Relaxed surfaces of Hf4ZnN2 (Cmcm)

Miller indices refer to the conventional cell with roughly a = 3.3 Å, b = 11.1 Å, c = 11.5 Å. A slab's termination, or an adsorbate's site, needn't be the most stable one. Unless it was free, the lattice is the bulk crystal's, which may come from another functional.

A (131) slab (40 Hf, 20 N and 10 Zn atoms), relaxed in r2SCAN with the first 21 atoms held:
70
Lattice="7.4184 0 0 2.2062 11.6743 0 0 0 26.6282" pbc="T T F"
N 3.014 4.327 11.199
Zn 6.122 2.099 11.302
Hf 0.854 3.754 11.363
Hf 2.152 9.554 11.533
N 7.41 10.009 11.918
Hf 5.212 10.639 12.307
N 3.014 11.269 12.695
Hf 6.067 0.049 13.08
Hf 7.364 5.85 13.25
Zn 2.096 7.504 13.311
N 5.204 5.277 13.414
Hf 3.006 4.543 13.508
Hf 4.743 7.471 13.463
Hf 1.269 1.615 13.553
N 0.808 3.809 13.603
Zn 3.916 1.582 13.706
Hf 6.067 3.236 13.766
Hf 7.364 9.037 13.937
N 5.204 9.491 14.322
Hf 3.006 10.121 14.71
N 8.227 10.751 15.098
Hf 7.199 0.039 7.781
N 5.28 0.764 8.05
Hf 3.201 1.028 8.256
Zn 6.453 8.552 8.297
Hf 4.369 6.83 8.535
Zn 0.919 2.641 8.584
N 2.237 6.308 8.591
N 5.182 4.873 8.728
Hf 1.679 8.45 8.718
Hf 5.693 2.736 8.823
Hf 7.425 5.599 8.897
Hf 3.037 4.245 8.987
Hf 4.327 10.073 9.101
N 2.14 10.536 9.533
Hf 7.403 11.158 9.991
N 3.027 0.112 10.261
Hf 0.9 0.605 10.651
Hf 2.189 6.36 10.884
Zn 4.308 8.055 10.902
N 7.402 5.795 11.033
Hf 6.969 8.016 10.97
Hf 5.212 5.069 11.136
Hf 3.503 2.148 11.156
Hf 6.049 11.223 15.425
Hf 5.177 5.364 15.685
Zn 7.33 6.994 15.687
N 2.977 4.779 15.789
Hf 2.558 6.954 15.818
Hf 0.786 4.037 15.871
N 6.018 3.297 15.97
Zn 1.7 1.056 16.096
Hf 6.458 1.062 16.054
Hf 3.821 2.745 16.095
Hf 5.176 8.513 16.41
N 3.008 8.967 16.774
Hf 8.168 9.59 17.145
N 5.994 10.35 17.454
Hf 3.885 10.737 17.855
Hf 2.924 4.826 18.002
Hf 5.973 3.504 18.112
Hf 4.299 0.661 18.246
Hf 7.686 6.38 18.228
N 0.806 4.232 18.3
Zn 5.063 6.337 18.324
N 3.751 2.795 18.38
Hf 1.623 2.256 18.461
Zn 6.966 0.556 18.715
Hf 2.903 7.989 18.712
N 8.368 8.222 18.765
